Relaxed structures: P6222 NbSi2(10-10) on Pnma Na2S5(110)

6 cells of NbSi2(10-10) on 2 of Na2S5(110), with [2-42-3] along [001]; the film is strained by +0.9% and −2.0% in the plane and +0.3% along its normal. The learned potential PET-MAD placed the film on the substrate, for up to three pairs of terminations. DFT then relaxed up to 6 Å on each side of the interface, with the rest of the substrate held and the rest of the film rigid, and the same atoms of each slab alone.

The interface (48 Na, 54 Nb, 120 S and 108 Si atoms), relaxed in r2SCAN+rVV10:
330
Lattice="11.4792 0 0 0 16.257 0 0 0 48" pbc="T T F"
S 4.973 3.686 7.362
S 10.713 3.686 7.362
Na 1.484 5.383 7.69
Na 7.223 5.383 7.69
S 0.855 2.805 8.272
S 6.595 2.805 8.272
S 4.072 4.996 8.713
S 9.811 4.996 8.713
S 5.031 6.871 8.717
S 10.771 6.871 8.717
S 4.861 10.511 8.823
S 10.6 10.511 8.823
Na 0.053 0.57 9.722
Na 5.793 0.57 9.722
Na 2.902 8.739 9.721
Na 8.642 8.739 9.721
S 0.859 6.737 10.067
S 6.598 6.737 10.067
S 0.676 10.546 10.125
S 6.416 10.546 10.125
S 1.556 12.45 10.133
S 7.295 12.45 10.133
S 3.55 2.201 10.699
S 9.289 2.201 10.699
S 4.772 14.572 10.828
S 10.511 14.572 10.828
Na 1.219 3.988 10.879
Na 6.959 3.988 10.879
Na 4.078 11.833 11.403
Na 9.818 11.833 11.403
S 1.978 1.225 11.604
S 7.718 1.225 11.604
S 0.669 13.622 11.61
S 6.409 13.622 11.61
S 4.471 3.37 12.157
S 10.21 3.37 12.157
S 3.522 5.218 12.252
S 9.262 5.218 12.252
S 3.872 9.099 12.255
S 9.612 9.099 12.255
Na 0.016 7.056 12.859
Na 5.756 7.056 12.859
Na 2.879 15.133 12.886
Na 8.618 15.133 12.886
S 1.92 5.041 13.541
S 7.659 5.041 13.541
S 2.228 8.897 13.48
S 7.967 8.897 13.48
S 1.295 10.741 13.582
S 7.035 10.741 13.582
S 5.097 0.478 14.031
S 10.837 0.478 14.031
Na 1.693 2.294 14.188
Na 7.432 2.294 14.188
S 3.82 12.84 14.168
S 9.559 12.84 14.168
Na 4.563 10.054 14.887
Na 10.302 10.054 14.887
S 0.95 15.766 14.908
S 6.69 15.766 14.908
S 2.228 11.87 15.045
S 7.967 11.87 15.045
S 4.165 1.607 15.493
S 9.905 1.607 15.493
S 4.79 7.307 15.534
S 10.529 7.307 15.534
S 5.097 3.451 15.596
S 10.837 3.451 15.596
Na 2.87 5.292 16.213
Na 8.609 5.292 16.213
Na 0 13.421 16.213
Na 5.74 13.421 16.213
S 0.642 7.133 16.831
S 6.382 7.133 16.831
S 0.95 3.277 16.892
S 6.69 3.277 16.892
S 1.575 8.977 16.933
S 7.314 8.977 16.933
S 3.512 14.971 17.381
S 9.252 14.971 17.381
Na 1.177 0.53 17.539
Na 6.917 0.53 17.539
S 4.79 11.076 17.518
S 10.529 11.076 17.518
Na 4.047 8.29 18.238
Na 9.787 8.29 18.238
S 1.92 14.002 18.259
S 7.659 14.002 18.259
S 0.642 10.106 18.396
S 6.382 10.106 18.396
S 4.444 16.1 18.844
S 10.184 16.1 18.844
S 3.512 1.687 18.947
S 9.252 1.687 18.947
S 3.82 5.543 18.885
S 9.559 5.543 18.885
Na 0 3.528 19.564
Na 5.74 3.528 19.564
Na 2.87 11.656 19.564
Na 8.609 11.656 19.564
S 1.92 1.513 20.243
S 7.659 1.513 20.243
S 2.228 5.369 20.181
S 7.967 5.369 20.181
S 1.295 7.213 20.283
S 7.035 7.213 20.283
S 5.097 13.207 20.732
S 10.837 13.207 20.732
S 3.82 9.312 20.869
S 9.559 9.312 20.869
Na 1.693 15.023 20.89
Na 7.432 15.023 20.89
Na 4.563 6.526 21.589
Na 10.302 6.526 21.589
S 0.95 12.238 21.609
S 6.69 12.238 21.609
S 2.228 8.342 21.746
S 7.967 8.342 21.746
S 4.79 3.779 22.236
S 10.529 3.779 22.236
S 4.165 14.336 22.195
S 9.905 14.336 22.195
S 10.927 16.132 22.418
S 5.18 16.151 22.414
Na 5.632 9.924 22.784
Na 2.917 1.71 22.924
Na 8.642 1.807 22.93
Na 11.321 10.008 22.986
S 7.217 5.632 23.419
S 6.424 3.73 23.502
S 0.638 3.687 23.558
S 6.862 15.891 23.599
S 1.42 5.588 23.704
S 1.092 15.892 23.662
S 4.592 7.639 24.082
S 10.227 7.605 24.126
S 2.815 10.741 24.05
Na 6.249 13.287 24.349
Na 4.071 4.908 24.66
Na 9.409 5.057 24.916
S 6.276 6.769 24.905
Na 1.799 13.274 24.992
S 0.317 6.69 25.117
S 1.212 10.537 25.348
S 4.514 10.957 25.257
S 4.004 2.214 25.409
S 8.89 12.341 25.492
S 9.637 2.532 25.866
Na 0.23 0.596 26.091
Na 2.744 8.389 26.093
Na 8.072 8.574 26.215
S 4.367 12.758 26.212
S 10.544 13.129 26.318
Na 7.483 0.38 26.385
S 7.696 11.254 26.883
S 4.972 1.343 27.045
Na 0.049 4.12 27.234
S 9.972 14.952 27.343
Na 3.562 3.947 27.491
S 7.893 5.823 27.502
S 6.057 4.84 27.678
S 1.993 6.137 27.742
S 5.541 8.629 27.742
S 10.093 7.804 27.773
S 1.832 14.27 27.774
S 1.792 2.052 27.856
S 9.046 2.318 27.959
S 6.825 14.304 28.546
Nb 3.898 1.32 29.226
Nb 7.849 12.153 29.185
Nb 7.829 4.117 29.321
Nb 3.963 9.522 29.329
Nb 0.034 14.921 29.307
Nb 0.182 6.886 29.405
Si 2.303 13.843 29.84
Si 5.599 5.235 29.929
Si 2.354 5.717 29.893
Si 9.434 7.997 29.856
Si 6.141 8.362 29.857
Si 1.82 10.673 29.887
Si 1.739 2.433 29.964
Si 9.996 2.932 30.022
Si 9.964 11.087 29.966
Si 5.598 13.27 30.029
Si 9.458 16.18 30.016
Si 6.047 0.344 30.067
Si 5.832 2.773 30.417
Si 5.895 10.848 30.404
Si 9.731 5.501 30.478
Si 9.682 13.525 30.508
Si 2.013 16.248 30.539
Si 2.091 8.196 30.579
Nb 3.618 3.885 31.229
Nb 0.479 4.349 31.243
Nb 7.455 6.594 31.247
Nb 0.456 12.455 31.239
Nb 7.449 14.723 31.169
Nb 11.305 1.161 31.344
Nb 8.066 1.656 31.272
Nb 4.316 7.069 31.28
Nb 11.298 9.278 31.272
Nb 8.094 9.733 31.268
Nb 3.654 12.023 31.263
Nb 4.24 15.152 31.302
Si 3.953 1.399 32.038
Si 7.777 12.236 32.011
Si 7.787 4.134 32.063
Si 0.147 6.813 32.095
Si 3.962 9.542 32.053
Si 0.12 14.93 32.063
Si 1.784 10.677 32.644
Si 6.144 0.222 32.68
Si 1.767 2.547 32.703
Si 9.963 2.95 32.697
Si 5.601 5.263 32.68
Si 2.336 5.667 32.684
Si 9.432 7.975 32.677
Si 6.155 8.386 32.685
Si 9.958 11.081 32.658
Si 5.604 13.404 32.694
Si 2.309 13.776 32.691
Si 9.408 16.095 32.676
Nb 2.046 0.031 33.34
Nb 5.873 2.747 33.322
Nb 9.704 5.461 33.347
Nb 5.871 10.896 33.315
Nb 9.684 13.586 33.331
Nb 2.052 8.18 33.362
Si 11.253 1.141 34.001
Si 8.139 1.65 33.981
Si 3.603 3.855 33.963
Si 0.496 4.367 33.965
Si 7.425 6.565 33.955
Si 4.328 7.075 33.967
Si 11.251 9.273 33.971
Si 8.142 9.771 33.968
Si 3.599 11.984 33.981
Si 0.484 12.475 33.967
Si 7.43 14.694 33.984
Si 4.312 15.197 33.996
Si 3.957 1.4 34.67
Si 7.781 4.108 34.676
Si 0.135 6.822 34.684
Si 3.967 9.533 34.678
Si 7.783 12.23 34.669
Si 0.128 14.933 34.674
Nb 6.196 0.262 35.408
Nb 1.722 2.533 35.408
Nb 10.022 2.971 35.408
Nb 5.548 5.242 35.408
Nb 2.369 5.681 35.408
Nb 9.375 7.952 35.408
Nb 6.196 8.39 35.408
Nb 1.722 10.662 35.408
Nb 10.022 11.1 35.408
Nb 5.548 13.371 35.408
Nb 2.369 13.809 35.408
Nb 9.375 16.081 35.408
Si 2.045 0.044 36.182
Si 5.871 2.753 36.182
Si 9.697 5.463 36.182
Si 2.045 8.172 36.182
Si 5.871 10.882 36.182
Si 9.697 13.591 36.182
Si 11.341 1.187 36.814
Si 8.059 1.613 36.812
Si 3.688 3.896 36.814
Si 0.406 4.322 36.812
Si 7.515 6.606 36.814
Si 4.232 7.032 36.812
Si 11.341 9.315 36.814
Si 8.059 9.741 36.812
Si 3.688 12.025 36.814
Si 0.406 12.451 36.812
Si 7.515 14.734 36.814
Si 4.232 15.16 36.812
Nb 3.956 1.397 37.458
Nb 7.783 4.107 37.458
Nb 0.13 6.816 37.458
Nb 3.956 9.526 37.458
Nb 7.783 12.235 37.458
Nb 0.13 14.945 37.458
Si 6.262 0.294 38.084
Si 1.658 2.507 38.084
Si 10.088 3.004 38.084
Si 5.484 5.217 38.084
Si 2.435 5.713 38.084
Si 9.311 7.926 38.084
Si 6.262 8.423 38.084
Si 1.658 10.636 38.084
Si 10.088 11.132 38.084
Si 5.484 13.345 38.084
Si 2.435 13.842 38.084
Si 9.311 16.055 38.084
Si 2.045 0.044 38.9
Si 5.872 2.754 38.9
Si 9.698 5.463 38.9
Si 2.045 8.173 38.9
Si 5.872 10.882 38.9
Si 9.698 13.592 38.9
Nb 11.242 1.168 39.519
Nb 8.152 1.635 39.517
Nb 3.589 3.877 39.519
Nb 0.499 4.344 39.517
Nb 7.415 6.587 39.519
Nb 4.325 7.054 39.517
Nb 11.242 9.296 39.519
Nb 8.152 9.763 39.517
Nb 3.589 12.006 39.519
Nb 0.499 12.473 39.517
Nb 7.415 14.715 39.519
Nb 4.325 15.182 39.517
Si 3.958 1.401 40.215
Si 7.784 4.111 40.215
Si 0.132 6.82 40.215
Si 3.958 9.53 40.215
Si 7.784 12.239 40.215
Si 0.132 14.949 40.215
Si 6.174 0.559 40.664
Si 1.743 2.251 40.654
Si 10.001 3.268 40.664
Si 5.569 4.961 40.654
Si 2.348 5.978 40.664
Si 9.396 7.67 40.654
Si 6.174 8.687 40.664
Si 1.743 10.38 40.654
Si 10.001 11.397 40.664
Si 5.569 13.089 40.654
Si 2.348 14.106 40.664
Si 9.396 15.799 40.654

The strained slab of P6222 NbSi2(10-10) alone (54 Nb and 108 Si atoms), relaxed in r2SCAN+rVV10:
162
Lattice="11.4792 0 0 0 16.257 0 0 0 25.6" pbc="T T F"
Nb 3.953 1.402 7.16
Nb 7.779 4.112 7.16
Nb 0.126 6.821 7.16
Nb 3.953 9.531 7.16
Nb 7.779 12.24 7.16
Nb 0.127 14.949 7.16
Si 6.11 0.293 7.647
Si 1.795 2.508 7.647
Si 9.936 3.003 7.647
Si 5.621 5.218 7.646
Si 2.283 5.713 7.647
Si 9.448 7.928 7.646
Si 6.109 8.421 7.647
Si 1.795 10.637 7.646
Si 9.936 11.13 7.646
Si 5.622 13.346 7.647
Si 2.283 13.84 7.646
Si 9.448 16.055 7.647
Si 2.04 0.047 8.254
Si 5.866 2.757 8.254
Si 9.693 5.466 8.254
Si 2.04 8.176 8.254
Si 5.866 10.885 8.254
Si 9.693 13.595 8.254
Nb 11.292 1.18 9.002
Nb 8.092 1.622 9.004
Nb 3.64 3.89 9.002
Nb 0.439 4.332 9.003
Nb 7.466 6.6 9.003
Nb 4.265 7.041 9.004
Nb 11.293 9.309 9.003
Nb 8.091 9.75 9.004
Nb 3.64 12.019 9.003
Nb 0.439 12.46 9.004
Nb 7.466 14.728 9.003
Nb 4.265 15.169 9.004
Si 3.952 1.401 9.807
Si 7.778 4.111 9.807
Si 0.125 6.82 9.807
Si 3.952 9.53 9.807
Si 7.778 12.239 9.807
Si 0.125 14.949 9.807
Si 6.132 0.248 10.407
Si 1.773 2.554 10.407
Si 9.958 2.958 10.407
Si 5.599 5.264 10.407
Si 2.305 5.667 10.407
Si 9.426 7.973 10.407
Si 6.132 8.377 10.407
Si 1.773 10.683 10.407
Si 9.958 11.086 10.407
Si 5.599 13.392 10.407
Si 2.305 13.796 10.407
Si 9.426 16.102 10.407
Nb 2.038 0.046 11.102
Nb 5.865 2.756 11.102
Nb 9.691 5.465 11.102
Nb 2.038 8.175 11.102
Nb 5.865 10.884 11.102
Nb 9.691 13.594 11.102
Si 11.241 1.154 11.721
Si 8.139 1.647 11.722
Si 3.588 3.863 11.721
Si 0.487 4.357 11.722
Si 7.415 6.573 11.722
Si 4.313 7.066 11.722
Si 11.241 9.282 11.722
Si 8.139 9.776 11.722
Si 3.588 11.992 11.722
Si 0.487 12.485 11.722
Si 7.415 14.701 11.721
Si 4.313 15.194 11.722
Si 3.951 1.401 12.435
Si 7.777 4.11 12.435
Si 0.125 6.82 12.435
Si 3.951 9.529 12.435
Si 7.777 12.239 12.435
Si 0.125 14.948 12.435
Nb 6.187 0.265 13.161
Nb 1.714 2.536 13.16
Nb 10.014 2.974 13.161
Nb 5.54 5.245 13.16
Nb 2.361 5.684 13.161
Nb 9.367 7.955 13.16
Nb 6.187 8.393 13.161
Nb 1.714 10.664 13.16
Nb 10.014 11.103 13.161
Nb 5.54 13.374 13.16
Nb 2.361 13.812 13.161
Nb 9.367 16.083 13.16
Si 2.037 0.046 13.935
Si 5.863 2.756 13.935
Si 9.689 5.465 13.935
Si 2.037 8.175 13.935
Si 5.863 10.884 13.935
Si 9.689 13.594 13.935
Si 11.333 1.189 14.566
Si 8.05 1.615 14.565
Si 3.68 3.899 14.566
Si 0.398 4.325 14.565
Si 7.507 6.608 14.566
Si 4.224 7.035 14.565
Si 11.333 9.318 14.566
Si 8.05 9.744 14.565
Si 3.68 12.027 14.566
Si 0.398 12.454 14.565
Si 7.507 14.737 14.566
Si 4.224 15.163 14.565
Nb 3.948 1.4 15.21
Nb 7.774 4.109 15.21
Nb 0.122 6.819 15.21
Nb 3.948 9.528 15.21
Nb 7.774 12.238 15.21
Nb 0.122 14.947 15.21
Si 6.253 0.297 15.836
Si 1.65 2.51 15.836
Si 10.08 3.006 15.836
Si 5.476 5.219 15.836
Si 2.427 5.716 15.836
Si 9.303 7.929 15.836
Si 6.253 8.425 15.836
Si 1.65 10.638 15.836
Si 10.08 11.135 15.836
Si 5.476 13.348 15.836
Si 2.427 13.844 15.836
Si 9.303 16.057 15.836
Si 2.037 0.047 16.652
Si 5.863 2.756 16.652
Si 9.69 5.466 16.652
Si 2.037 8.175 16.652
Si 5.863 10.885 16.652
Si 9.69 13.594 16.652
Nb 11.233 1.17 17.271
Nb 8.144 1.637 17.269
Nb 3.581 3.88 17.271
Nb 0.491 4.347 17.269
Nb 7.407 6.589 17.271
Nb 4.317 7.056 17.269
Nb 11.233 9.299 17.271
Nb 8.144 9.766 17.269
Nb 3.581 12.008 17.271
Nb 0.491 12.475 17.269
Nb 7.407 14.718 17.271
Nb 4.317 15.185 17.269
Si 3.95 1.404 17.967
Si 7.776 4.113 17.967
Si 0.123 6.823 17.967
Si 3.95 9.532 17.967
Si 7.776 12.242 17.967
Si 0.123 14.951 17.967
Si 6.166 0.561 18.416
Si 1.735 2.254 18.406
Si 9.992 3.271 18.416
Si 5.561 4.963 18.406
Si 2.34 5.98 18.416
Si 9.387 7.673 18.406
Si 6.166 8.69 18.416
Si 1.735 10.383 18.406
Si 9.992 11.399 18.416
Si 5.561 13.092 18.406
Si 2.34 14.109 18.416
Si 9.387 15.802 18.406

The interface (48 Na, 54 Nb, 120 S and 108 Si atoms), relaxed in r2SCAN+rVV10:
330
Lattice="11.4792 0 0 0 16.257 0 0 0 48" pbc="T T F"
S 4.973 3.686 7.285
S 10.713 3.686 7.285
Na 1.484 5.383 7.612
Na 7.223 5.383 7.612
S 0.855 2.805 8.194
S 6.595 2.805 8.194
S 4.072 4.996 8.635
S 9.811 4.996 8.635
S 5.031 6.871 8.64
S 10.771 6.871 8.64
S 4.861 10.511 8.746
S 10.6 10.511 8.746
Na 0.053 0.57 9.644
Na 5.793 0.57 9.644
Na 2.902 8.739 9.643
Na 8.642 8.739 9.643
S 0.859 6.737 9.99
S 6.598 6.737 9.99
S 0.676 10.546 10.047
S 6.416 10.546 10.047
S 1.556 12.45 10.055
S 7.295 12.45 10.055
S 3.55 2.201 10.621
S 9.289 2.201 10.621
Na 1.219 3.988 10.801
Na 6.959 3.988 10.801
S 4.772 14.572 10.75
S 10.511 14.572 10.75
Na 4.078 11.833 11.325
Na 9.818 11.833 11.325
S 1.978 1.225 11.526
S 7.718 1.225 11.526
S 0.669 13.622 11.532
S 6.409 13.622 11.532
S 4.471 3.37 12.079
S 10.21 3.37 12.079
S 3.522 5.218 12.175
S 9.262 5.218 12.175
S 3.872 9.099 12.177
S 9.612 9.099 12.177
Na 0.016 7.056 12.781
Na 5.756 7.056 12.781
Na 2.879 15.133 12.808
Na 8.618 15.133 12.808
S 2.228 8.897 13.402
S 7.967 8.897 13.402
S 1.92 5.041 13.463
S 7.659 5.041 13.463
S 1.295 10.741 13.504
S 7.035 10.741 13.504
S 5.097 0.478 13.953
S 10.837 0.478 13.953
Na 1.693 2.294 14.111
Na 7.432 2.294 14.111
S 3.82 12.84 14.09
S 9.559 12.84 14.09
Na 4.563 10.054 14.809
Na 10.302 10.054 14.809
S 0.95 15.766 14.83
S 6.69 15.766 14.83
S 2.228 11.87 14.967
S 7.967 11.87 14.967
S 4.165 1.607 15.416
S 9.905 1.607 15.416
S 5.097 3.451 15.518
S 10.837 3.451 15.518
S 4.79 7.307 15.457
S 10.529 7.307 15.457
Na 2.87 5.292 16.135
Na 8.609 5.292 16.135
Na 0 13.421 16.135
Na 5.74 13.421 16.135
S 0.95 3.277 16.814
S 6.69 3.277 16.814
S 0.642 7.133 16.753
S 6.382 7.133 16.753
S 1.575 8.977 16.855
S 7.314 8.977 16.855
S 3.512 14.971 17.304
S 9.252 14.971 17.304
S 4.79 11.076 17.441
S 10.529 11.076 17.441
Na 1.177 0.53 17.461
Na 6.917 0.53 17.461
Na 4.047 8.29 18.16
Na 9.787 8.29 18.16
S 1.92 14.002 18.181
S 7.659 14.002 18.181
S 0.642 10.106 18.318
S 6.382 10.106 18.318
S 3.82 5.543 18.807
S 9.559 5.543 18.807
S 4.444 16.1 18.767
S 10.184 16.1 18.767
S 3.512 1.687 18.869
S 9.252 1.687 18.869
Na 0 3.528 19.486
Na 5.74 3.528 19.486
Na 2.87 11.656 19.486
Na 8.609 11.656 19.486
S 2.228 5.369 20.104
S 7.967 5.369 20.104
S 1.92 1.513 20.165
S 7.659 1.513 20.165
S 1.295 7.213 20.206
S 7.035 7.213 20.206
S 5.097 13.207 20.654
S 10.837 13.207 20.654
S 3.82 9.312 20.791
S 9.559 9.312 20.791
Na 1.693 15.023 20.812
Na 7.432 15.023 20.812
Na 4.563 6.526 21.511
Na 10.302 6.526 21.511
S 0.95 12.238 21.532
S 6.69 12.238 21.532
S 2.228 8.342 21.669
S 7.967 8.342 21.669
S 4.165 14.336 22.117
S 9.905 14.336 22.117
S 4.79 3.779 22.158
S 10.529 3.779 22.158
S 5.065 16.201 22.187
S 10.921 16.151 22.252
Na 0.005 9.956 22.745
Na 2.924 1.69 22.867
Na 5.727 9.955 22.878
Na 8.692 1.72 23.096
S 0.763 3.636 23.296
S 1.67 5.487 23.399
S 7.296 5.518 23.475
S 1.097 15.865 23.478
S 6.317 3.652 23.557
S 6.525 16.137 23.634
S 10.689 7.608 24.012
Na 6.941 13.347 24.047
S 4.81 7.58 24.111
S 9.2 11.445 24.136
Na 1.186 13.077 24.219
S 3.487 11.189 24.626
Na 4.092 4.978 24.754
Na 9.643 5.044 24.79
S 0.777 6.605 24.908
S 6.565 6.796 24.899
S 1.671 10.308 25.011
S 7.428 10.791 25.023
S 9.146 14.621 25.193
S 10.085 12.805 25.427
S 10.846 2.744 25.711
S 4.005 0.883 25.933
Na 11.322 16.228 25.865
S 7.827 1.716 25.957
Na 9.248 9.058 25.983
Na 3.207 8.357 26.179
S 4.155 12.044 26.414
S 3.56 14.013 26.378
Na 6.445 15.705 26.56
S 2.535 3.636 26.833
S 2.316 1.536 26.866
S 9.561 1.823 27.034
Na 5.596 2.911 27
S 9.427 6.679 27.146
S 1.586 14.213 27.093
Na 0.036 4.924 27.231
S 4.772 5.721 27.686
S 8.081 14.206 28.137
S 1.639 7.682 28.394
S 7.445 3.835 28.699
Si 3.471 4.384 28.802
Si 9.447 3.24 29.128
Si 2.002 1.133 29.22
Si 9.466 6.617 29.243
Si 1.677 14.285 29.294
Si 9.546 14.909 29.424
Si 5.391 0.762 29.502
Si 5.472 8.8 29.538
Si 1.645 5.794 29.568
Si 9.37 11.421 29.595
Si 5.594 12.236 29.554
Si 5.599 6.439 29.697
Si 1.753 9.634 29.684
Si 9.325 8.995 30.03
Si 1.815 12.011 29.995
Si 5.545 14.606 30.036
Si 9.381 0.977 30.11
Si 1.402 3.262 30.067
Nb 7.184 2.183 30.633
Nb 10.957 4.814 30.623
Nb 3.288 7.629 30.644
Nb 7.164 10.333 30.645
Nb 7.75 13.385 30.631
Nb 0.164 16.073 30.628
Nb 3.85 2.575 30.652
Nb 7.726 5.303 30.706
Nb 0.117 7.943 30.658
Nb 3.954 10.678 30.67
Nb 10.99 13.066 30.66
Nb 3.325 15.722 30.69
Si 11.253 10.48 31.342
Si 3.691 5.112 31.436
Si 7.453 7.776 31.38
Si 3.68 13.222 31.395
Si 7.472 15.906 31.375
Si 11.202 2.304 31.526
Si 5.801 3.92 31.994
Si 5.307 0.817 32.065
Si 1.99 1.192 32.069
Si 9.073 3.514 32.053
Si 1.447 6.223 32.078
Si 9.63 6.608 32.075
Si 5.278 8.917 32.075
Si 9.091 11.668 32.11
Si 5.834 12.047 32.111
Si 1.474 14.37 32.102
Si 9.64 14.757 32.086
Si 1.994 9.286 32.156
Nb 1.727 3.726 32.727
Nb 9.372 9.135 32.749
Nb 1.716 11.833 32.701
Nb 9.361 0.998 32.79
Nb 5.541 6.43 32.769
Nb 5.554 14.556 32.78
Si 7.087 2.124 33.355
Si 4.001 2.624 33.364
Si 10.919 4.812 33.368
Si 7.802 5.315 33.388
Si 3.279 7.516 33.392
Si 0.144 8.019 33.382
Si 7.107 10.224 33.377
Si 3.986 10.749 33.377
Si 10.941 12.948 33.38
Si 7.81 13.475 33.399
Si 3.287 15.661 33.388
Si 0.16 16.154 33.376
Si 7.462 7.786 34.05
Si 11.286 10.491 34.05
Si 11.29 2.365 34.078
Si 3.629 5.068 34.067
Si 3.627 13.193 34.055
Si 7.454 15.92 34.08
Nb 5.221 0.786 34.809
Nb 2.042 1.225 34.809
Nb 9.048 3.496 34.809
Nb 5.869 3.934 34.809
Nb 1.395 6.205 34.809
Nb 9.695 6.644 34.809
Nb 5.221 8.915 34.809
Nb 2.042 9.353 34.809
Nb 9.048 11.624 34.809
Nb 5.869 12.063 34.809
Nb 1.395 14.334 34.809
Nb 9.695 14.772 34.809
Si 9.372 1.007 35.562
Si 1.719 3.717 35.562
Si 5.546 6.426 35.562
Si 9.372 9.136 35.562
Si 1.719 11.845 35.562
Si 5.546 14.555 35.562
Si 7.184 2.172 36.235
Si 3.91 2.554 36.232
Si 11.01 4.881 36.235
Si 7.736 5.263 36.232
Si 3.357 7.591 36.235
Si 0.084 7.973 36.232
Si 7.184 10.3 36.235
Si 3.91 10.682 36.232
Si 11.01 13.01 36.235
Si 7.736 13.392 36.232
Si 3.357 15.719 36.235
Si 0.084 16.101 36.232
Nb 11.283 2.36 36.853
Nb 3.63 5.07 36.853
Nb 7.457 7.779 36.853
Nb 11.283 10.489 36.853
Nb 3.63 13.198 36.853
Nb 7.457 15.908 36.853
Si 2.069 1.261 37.549
Si 5.895 3.971 37.549
Si 9.722 6.68 37.549
Si 2.069 9.39 37.549
Si 5.895 12.099 37.549
Si 9.722 14.809 37.549
Si 5.196 0.753 37.555
Si 9.022 3.462 37.555
Si 1.369 6.172 37.555
Si 5.196 8.882 37.555
Si 9.022 11.591 37.555
Si 1.369 14.301 37.555
Si 9.369 1.008 38.151
Si 1.716 3.717 38.151
Si 5.543 6.427 38.151
Si 9.369 9.136 38.151
Si 1.716 11.846 38.151
Si 5.543 14.555 38.151
Nb 7.143 2.143 38.933
Nb 3.941 2.583 38.929
Nb 10.969 4.853 38.933
Nb 7.767 5.293 38.929
Nb 3.317 7.562 38.933
Nb 0.114 8.002 38.929
Nb 7.143 10.271 38.933
Nb 3.941 10.712 38.929
Nb 10.969 12.981 38.933
Nb 7.767 13.421 38.929
Nb 3.317 15.691 38.933
Nb 0.114 16.131 38.929
Si 11.281 2.365 39.705
Si 3.628 5.075 39.705
Si 7.454 7.784 39.705
Si 11.281 10.494 39.705
Si 3.628 13.203 39.705
Si 7.454 15.913 39.705
Si 5.184 0.739 40.366
Si 2.085 1.275 40.364
Si 9.011 3.449 40.366
Si 5.911 3.984 40.364
Si 1.358 6.158 40.366
Si 9.737 6.694 40.364
Si 5.184 8.868 40.366
Si 2.085 9.403 40.364
Si 9.011 11.577 40.366
Si 5.911 12.113 40.364
Si 1.358 14.287 40.366
Si 9.737 14.822 40.364
Nb 9.37 1.008 40.786
Nb 1.718 3.717 40.786
Nb 5.544 6.427 40.786
Nb 9.37 9.136 40.786
Nb 1.718 11.846 40.786
Nb 5.544 14.555 40.786
